Relaxed surfaces of Ho6ScSe8 (Fm-3m)

Miller indices refer to the conventional cell with roughly a = 11.4 Å. A slab's termination, or an adsorbate's site, needn't be the most stable one. Unless it was free, the lattice is the bulk crystal's, which may come from another functional.

A (100) slab (12 Ho, 2 Sc and 16 Se atoms), relaxed in RPBE with the first 15 atoms held:
30
Lattice="8.1296 0 0 0 8.1296 0 0 0 24.0111" pbc="T T F"
Ho 4.065 0 10.593
Se 2.067 2.067 10.593
Se 6.063 2.067 10.593
Ho 0 4.065 10.593
Sc 4.065 4.065 10.593
Se 2.067 6.063 10.593
Se 6.063 6.063 10.593
Se 4.065 4.065 13.418
Se 0 0 13.515
Se 4.065 0 13.467
Ho 2.032 2.032 13.467
Ho 6.097 2.032 13.467
Se 0 4.065 13.467
Ho 2.032 6.097 13.467
Ho 6.097 6.097 13.467
Se 0 0 7.26
Se 4.065 0 7.51
Se 0 4.065 7.51
Se 4.065 4.065 7.538
Ho 2.032 2.032 7.903
Ho 6.097 2.032 7.903
Ho 2.032 6.097 7.903
Ho 6.097 6.097 7.903
Sc 0 0 16.125
Ho 4.065 0 16.181
Ho 0 4.065 16.181
Se 1.942 1.942 16.437
Se 6.187 1.942 16.437
Se 1.942 6.187 16.437
Se 6.187 6.187 16.437

A (100) slab (12 Ho, 2 Sc and 16 Se atoms), relaxed in RPBE with the first 15 atoms held:
30
Lattice="8.1296 0 0 0 8.1296 0 0 0 24.0111" pbc="T T F"
Se 1.942 1.942 6.324
Se 6.187 1.942 6.324
Se 1.942 6.187 6.324
Se 6.187 6.187 6.324
Sc 0 0 6.636
Ho 4.065 0 6.58
Ho 0 4.065 6.58
Se 0 0 9.246
Se 4.065 0 9.294
Ho 2.032 2.032 9.294
Ho 6.097 2.032 9.294
Se 0 4.065 9.294
Se 4.065 4.065 9.343
Ho 2.032 6.097 9.294
Ho 6.097 6.097 9.294
Se 2.039 2.039 12.1
Se 6.09 2.039 12.1
Se 2.039 6.09 12.1
Se 6.09 6.09 12.1
Ho 4.065 0 12.17
Ho 0 4.065 12.17
Sc 4.065 4.065 12.251
Ho 2.038 2.038 14.797
Ho 6.092 2.038 14.797
Ho 2.038 6.092 14.797
Ho 6.092 6.092 14.797
Se 4.065 0 15.22
Se 0 4.065 15.22
Se 4.065 4.065 15.228
Se 0 0 15.447

A (100) slab with H added as an adsorbate (1 H, 12 Ho, 2 Sc and 16 Se atoms), relaxed in RPBE with the first 15 atoms held:
31
Lattice="8.1296 0 0 0 8.1296 0 0 0 24.0111" pbc="T T F"
Se 0 0 6.01
Se 4.065 0 6.26
Se 0 4.065 6.26
Se 4.065 4.065 6.288
Ho 2.032 2.032 6.653
Ho 6.097 2.032 6.653
Ho 2.032 6.097 6.653
Ho 6.097 6.097 6.653
Ho 4.065 0 9.343
Se 2.067 2.067 9.343
Se 6.063 2.067 9.343
Ho 0 4.065 9.343
Sc 4.065 4.065 9.343
Se 2.067 6.063 9.343
Se 6.063 6.063 9.343
Se 0 0 12.077
Se 4.065 0 12.19
Ho 2.057 2.075 12.162
Ho 6.073 2.075 12.163
Se 4.065 4.065 12.22
Ho 2.057 6.055 12.162
Ho 6.073 6.055 12.163
Se 0 4.065 12.276
Sc 0 0 14.735
Ho 4.065 0 14.918
Se 1.939 1.905 15.089
Se 6.19 1.905 15.089
Se 1.939 6.225 15.089
Se 6.19 6.225 15.089
Ho 0 4.065 15.407
H 0 4.065 17.374

A (100) slab with H added as an adsorbate (1 H, 12 Ho, 2 Sc and 16 Se atoms), relaxed in RPBE with the first 15 atoms held:
31
Lattice="8.1296 0 0 0 8.1296 0 0 0 24.0111" pbc="T T F"
Se 1.942 1.942 6.324
Se 6.187 1.942 6.324
Se 1.942 6.187 6.324
Se 6.187 6.187 6.324
Sc 0 0 6.636
Ho 4.065 0 6.58
Ho 0 4.065 6.58
Se 0 0 9.246
Se 4.065 0 9.294
Ho 2.032 2.032 9.294
Ho 6.097 2.032 9.294
Se 0 4.065 9.294
Se 4.065 4.065 9.343
Ho 2.032 6.097 9.294
Ho 6.097 6.097 9.294
Ho 4.042 0.002 12.145
Se 2.026 2.047 12.12
Se 6.082 2.048 12.102
Ho -0.001 4.089 12.145
Se 6.083 6.104 12.12
Sc 4.064 4.065 12.181
Se 2.071 6.059 12.189
Ho 6.087 2.045 14.794
Ho 2.016 2.052 14.827
Ho 6.081 6.117 14.827
Se 4.072 4.06 15.095
Se 4.064 0.042 15.159
Se 8.09 4.068 15.159
Ho 1.989 6.143 15.191
Se 8.071 0.061 15.42
H 2.225 5.91 17.157

A (100) slab with H added as an adsorbate (1 H, 12 Ho, 2 Sc and 16 Se atoms), relaxed in RPBE with the first 15 atoms held:
31
Lattice="8.1296 0 0 0 8.1296 0 0 0 24.0111" pbc="T T F"
Se 0 0 6.01
Se 4.065 0 6.26
Se 0 4.065 6.26
Se 4.065 4.065 6.288
Ho 2.032 2.032 6.653
Ho 6.097 2.032 6.653
Ho 2.032 6.097 6.653
Ho 6.097 6.097 6.653
Ho 4.065 0 9.343
Se 2.067 2.067 9.343
Se 6.063 2.067 9.343
Ho 0 4.065 9.343
Sc 4.065 4.065 9.343
Se 2.067 6.063 9.343
Se 6.063 6.063 9.343
Se 0.065 0 12.116
Se 4.178 4.065 12.113
Se 7.898 4.065 12.092
Se 3.925 0 12.21
Ho 6.041 1.951 12.181
Ho 6.041 6.179 12.181
Ho 2.029 2.247 12.337
Ho 2.029 5.882 12.337
H 1.887 4.065 13.561
Sc 8.125 0 14.771
Ho 0.178 4.065 14.821
Ho 4.1 0 14.939
Se 6.223 1.947 15.118
Se 6.223 6.183 15.118
Se 1.932 1.844 15.312
Se 1.932 6.286 15.312

A (100) slab with OH added as an adsorbate (1 H, 12 Ho, 1 O, 2 Sc and 16 Se atoms), relaxed in RPBE with the first 15 atoms held:
32
Lattice="8.1296 0 0 0 8.1296 0 0 0 24.0111" pbc="T T F"
Se 0 0 6.01
Se 4.065 0 6.26
Se 0 4.065 6.26
Se 4.065 4.065 6.288
Ho 2.032 2.032 6.653
Ho 6.097 2.032 6.653
Ho 2.032 6.097 6.653
Ho 6.097 6.097 6.653
Ho 4.065 0 9.343
Se 2.067 2.067 9.343
Se 6.063 2.067 9.343
Ho 0 4.065 9.343
Sc 4.065 4.065 9.343
Se 2.067 6.063 9.343
Se 6.063 6.063 9.343
Se 0.001 0 12.056
Ho 2.074 2.06 12.158
Ho 6.059 2.061 12.158
Se 0.002 4.065 12.182
Se 4.067 4.065 12.22
Ho 2.074 6.07 12.158
Ho 6.059 6.069 12.158
Se 4.067 0 12.312
Sc -0.001 0 14.707
Ho 8.127 4.065 14.9
Se 1.898 1.94 15.082
Se 6.229 1.939 15.083
Se 1.898 6.189 15.082
Se 6.229 6.191 15.083
Ho 4.062 0 15.529
O 4.06 0 17.518
H 4.049 0 18.479

A (100) slab with OH added as an adsorbate (1 H, 12 Ho, 1 O, 2 Sc and 16 Se atoms), relaxed in RPBE with the first 15 atoms held:
32
Lattice="8.1296 0 0 0 8.1296 0 0 0 24.0111" pbc="T T F"
Se 1.942 1.942 6.324
Se 6.187 1.942 6.324
Se 1.942 6.187 6.324
Se 6.187 6.187 6.324
Sc 0 0 6.636
Ho 4.065 0 6.58
Ho 0 4.065 6.58
Se 0 0 9.246
Se 4.065 0 9.294
Ho 2.032 2.032 9.294
Ho 6.097 2.032 9.294
Se 0 4.065 9.294
Se 4.065 4.065 9.343
Ho 2.032 6.097 9.294
Ho 6.097 6.097 9.294
Ho 4.045 0.006 12.133
Se 6.088 2.031 12.11
Ho 0.004 4.047 12.133
Se 2.029 6.09 12.11
Se 6.086 6.088 12.1
Se 2.082 2.084 12.249
Sc 4.071 4.073 12.166
Ho 6.091 2.02 14.805
Ho 2.017 6.094 14.804
Ho 6.09 6.095 14.787
Se 4.077 4.08 15.097
Se 8.096 4.072 15.141
Se 4.068 8.1 15.145
Ho 2 2.004 15.419
Se 8.06 8.063 15.425
O 2.104 2.124 17.419
H 2.091 2.149 18.38

A (100) slab (12 Ho, 2 Sc and 16 Se atoms), relaxed in RPBE with the first 15 atoms held:
30
Lattice="8.1296 0 0 0 8.1296 0 0 0 24.0111" pbc="T T F"
Se 0 0 6.01
Se 4.065 0 6.26
Se 0 4.065 6.26
Se 4.065 4.065 6.288
Ho 2.032 2.032 6.653
Ho 6.097 2.032 6.653
Ho 2.032 6.097 6.653
Ho 6.097 6.097 6.653
Ho 4.065 0 9.343
Se 2.067 2.067 9.343
Se 6.063 2.067 9.343
Ho 0 4.065 9.343
Sc 4.065 4.065 9.343
Se 2.067 6.063 9.343
Se 6.063 6.063 9.343
Se 0 0 12.04
Se 4.065 0 12.158
Ho 2.06 2.059 12.181
Ho 6.071 2.059 12.181
Se 0.001 4.065 12.157
Se 4.065 4.065 12.206
Ho 2.06 6.071 12.181
Ho 6.071 6.07 12.181
Sc 0 0 14.694
Ho 4.065 0 14.873
Ho 0.001 4.065 14.873
Se 1.932 1.93 15.129
Se 6.198 1.931 15.129
Se 1.932 6.199 15.129
Se 6.198 6.199 15.129

A (100) slab with C added as an adsorbate (1 C, 12 Ho, 2 Sc and 16 Se atoms), relaxed in RPBE with the first 15 atoms held:
31
Lattice="8.1296 0 0 0 8.1296 0 0 0 24.0111" pbc="T T F"
Se 1.942 1.942 6.324
Se 6.187 1.942 6.324
Se 1.942 6.187 6.324
Se 6.187 6.187 6.324
Sc 0 0 6.636
Ho 4.065 0 6.58
Ho 0 4.065 6.58
Se 0 0 9.246
Se 4.065 0 9.294
Ho 2.032 2.032 9.294
Ho 6.097 2.032 9.294
Se 0 4.065 9.294
Se 4.065 4.065 9.343
Ho 2.032 6.097 9.294
Ho 6.097 6.097 9.294
Ho 4.065 0.001 12.122
Se 2.069 2.07 12.147
Se 6.061 2.07 12.147
Ho 0.001 4.066 12.122
Se 2.069 6.062 12.147
Se 6.061 6.061 12.147
Sc 4.065 4.065 12.282
C 0.001 0.002 14.566
Ho 1.744 1.746 14.892
Ho 6.386 1.745 14.892
Ho 1.744 6.388 14.891
Ho 6.387 6.388 14.891
Se 4.065 4.066 14.996
Se 4.065 0.001 15.158
Se 0.001 4.067 15.158
Se 0.001 0.001 16.675

A (100) slab with C added as an adsorbate (1 C, 12 Ho, 2 Sc and 16 Se atoms), relaxed in RPBE with the first 15 atoms held:
31
Lattice="8.1296 0 0 0 8.1296 0 0 0 24.0111" pbc="T T F"
Se 0 0 6.01
Se 4.065 0 6.26
Se 0 4.065 6.26
Se 4.065 4.065 6.288
Ho 2.032 2.032 6.653
Ho 6.097 2.032 6.653
Ho 2.032 6.097 6.653
Ho 6.097 6.097 6.653
Ho 4.065 0 9.343
Se 2.067 2.067 9.343
Se 6.063 2.067 9.343
Ho 0 4.065 9.343
Sc 4.065 4.065 9.343
Se 2.067 6.063 9.343
Se 6.063 6.063 9.343
Se 0.03 8.099 12.073
Ho 2.071 2.058 12.167
Se 4.085 4.044 12.165
Se 0.008 4.058 12.241
Ho 6.071 6.059 12.167
Se 4.072 8.122 12.241
Ho 6.15 1.98 12.335
Ho 2.057 6.072 12.285
C 6.388 1.742 14.568
Sc 8.031 0.098 14.831
Ho 4.403 0.337 15.011
Ho 7.793 3.727 15.011
Se 1.952 1.995 15.079
Se 6.134 6.177 15.079
Se 1.85 6.28 15.069
Se 6.484 1.645 16.567

A (100) slab with O added as an adsorbate (12 Ho, 1 O, 2 Sc and 16 Se atoms), relaxed in RPBE with the first 15 atoms held:
31
Lattice="8.1296 0 0 0 8.1296 0 0 0 24.0111" pbc="T T F"
Se 1.942 1.942 6.324
Se 6.187 1.942 6.324
Se 1.942 6.187 6.324
Se 6.187 6.187 6.324
Sc 0 0 6.636
Ho 4.065 0 6.58
Ho 0 4.065 6.58
Se 0 0 9.246
Se 4.065 0 9.294
Ho 2.032 2.032 9.294
Ho 6.097 2.032 9.294
Se 0 4.065 9.294
Se 4.065 4.065 9.343
Ho 2.032 6.097 9.294
Ho 6.097 6.097 9.294
Se 2.036 2.055 12.094
Se 6.094 2.055 12.094
Sc 4.065 4.093 12.109
Ho 4.065 8.11 12.082
Ho 0 4.118 12.15
Se 2.072 6.069 12.305
Se 6.057 6.069 12.305
Ho 1.844 2.012 14.795
Ho 6.285 2.012 14.795
Se 4.065 3.805 14.817
Se 4.065 0.263 14.915
Se 0 4.162 15.325
Ho 2.398 6.107 15.469
Ho 5.731 6.107 15.469
Se 0 8.124 15.706
O 4.065 6.055 16.702

A (100) slab with O added as an adsorbate (12 Ho, 1 O, 2 Sc and 16 Se atoms), relaxed in RPBE with the first 15 atoms held:
31
Lattice="8.1296 0 0 0 8.1296 0 0 0 24.0111" pbc="T T F"
Se 0 0 6.01
Se 4.065 0 6.26
Se 0 4.065 6.26
Se 4.065 4.065 6.288
Ho 2.032 2.032 6.653
Ho 6.097 2.032 6.653
Ho 2.032 6.097 6.653
Ho 6.097 6.097 6.653
Ho 4.065 0 9.343
Se 2.067 2.067 9.343
Se 6.063 2.067 9.343
Ho 0 4.065 9.343
Sc 4.065 4.065 9.343
Se 2.067 6.063 9.343
Se 6.063 6.063 9.343
Ho 2.046 2.033 12.137
Ho 6.084 2.034 12.137
Se 4.065 4.087 12.139
Se 4.065 8.08 12.203
Se 0 0.01 12.323
Ho 1.99 6.073 12.266
Ho 6.139 6.073 12.267
Se 0 4.039 12.38
Se 2.25 2.028 14.893
Se 5.88 2.028 14.893
Ho 4.065 7.96 14.965
Se 1.855 6.24 15.253
Se 6.274 6.239 15.253
Sc 0 0.349 15.439
Ho 0 3.549 15.654
O 0 1.776 16.735

A (100) slab with O added as an adsorbate (12 Ho, 1 O, 2 Sc and 16 Se atoms), relaxed in RPBE with the first 15 atoms held:
31
Lattice="8.1296 0 0 0 8.1296 0 0 0 24.0111" pbc="T T F"
Se 0 0 6.01
Se 4.065 0 6.26
Se 0 4.065 6.26
Se 4.065 4.065 6.288
Ho 2.032 2.032 6.653
Ho 6.097 2.032 6.653
Ho 2.032 6.097 6.653
Ho 6.097 6.097 6.653
Ho 4.065 0 9.343
Se 2.067 2.067 9.343
Se 6.063 2.067 9.343
Ho 0 4.065 9.343
Sc 4.065 4.065 9.343
Se 2.067 6.063 9.343
Se 6.063 6.063 9.343
Se 4.23 4.065 11.983
Se 7.796 4.065 12.086
Se 0.083 0 12.219
Ho 6.035 1.9 12.216
Ho 6.035 6.229 12.216
Se 3.885 0 12.27
Ho 2.02 2.281 12.494
Ho 2.02 5.849 12.494
O 1.929 4.065 13.675
Sc 8.018 0 14.896
Ho 0.25 4.065 14.948
Ho 4.054 0 15.042
Se 6.135 1.975 15.134
Se 6.135 6.155 15.134
Se 1.813 1.737 15.56
Se 1.813 6.393 15.56
